Relaxed crystal structures

Sr2ErNbO6 (P21/c), relaxed in r2SCAN:
{"group": "P2_1/n", "cell": {"a": 5.787, "b": 5.852, "c": 8.21, "beta": 89.83}, "sites": [["Sr", "4e", 0.5078, 0.035, 0.7497], ["Er", "2a", 0, 0, 0], ["Nb", "2d", 0, 0, 0.5], ["O", "4e", 0.9222, 0.0216, 0.2637], ["O", "4e", 0.2262, 0.7, 0.0398], ["O", "4e", 0.3022, 0.2254, 0.0428]]}

Sr2InTaO6 (P21/c), relaxed in r2SCAN:
{"group": "P2_1/n", "cell": {"a": 5.737, "b": 5.765, "c": 8.116, "beta": 89.91}, "sites": [["Sr", "4e", 0.506, 0.029, 0.7497], ["In", "2a", 0, 0, 0], ["Ta", "2d", 0, 0, 0.5], ["O", "4e", 0.9305, 0.0157, 0.2606], ["O", "4e", 0.2277, 0.7072, 0.0354], ["O", "4e", 0.2946, 0.227, 0.0377]]}

Sr2HoSbO6 (P21/c), relaxed in r2SCAN:
{"group": "P2_1/c", "cell": {"a": 5.803, "b": 5.848, "c": 10.049, "beta": 125.06}, "sites": [["Sr", "4e", 0.2579, 0.0315, 0.7505], ["Ho", "2a", 0, 0, 0], ["Sb", "2d", 0.5, 0, 0.5], ["O", "4e", 0.1905, 0.0188, 0.2642], ["O", "4e", 0.2675, 0.7024, 0.038], ["O", "4e", 0.3405, 0.2281, 0.0401]]}

Sr2InNbO6 (P21/c), relaxed in r2SCAN:
{"group": "P2_1/c", "cell": {"a": 5.735, "b": 5.77, "c": 9.946, "beta": 125.29}, "sites": [["Sr", "4e", 0.2435, 0.0303, 0.7496], ["In", "2a", 0, 0, 0], ["Nb", "2d", 0.5, 0, 0.5], ["O", "4e", 0.1909, 0.206, 0.4646], ["O", "4e", 0.2578, 0.7258, 0.4622], ["O", "4e", 0.3301, 0.0163, 0.2605]]}
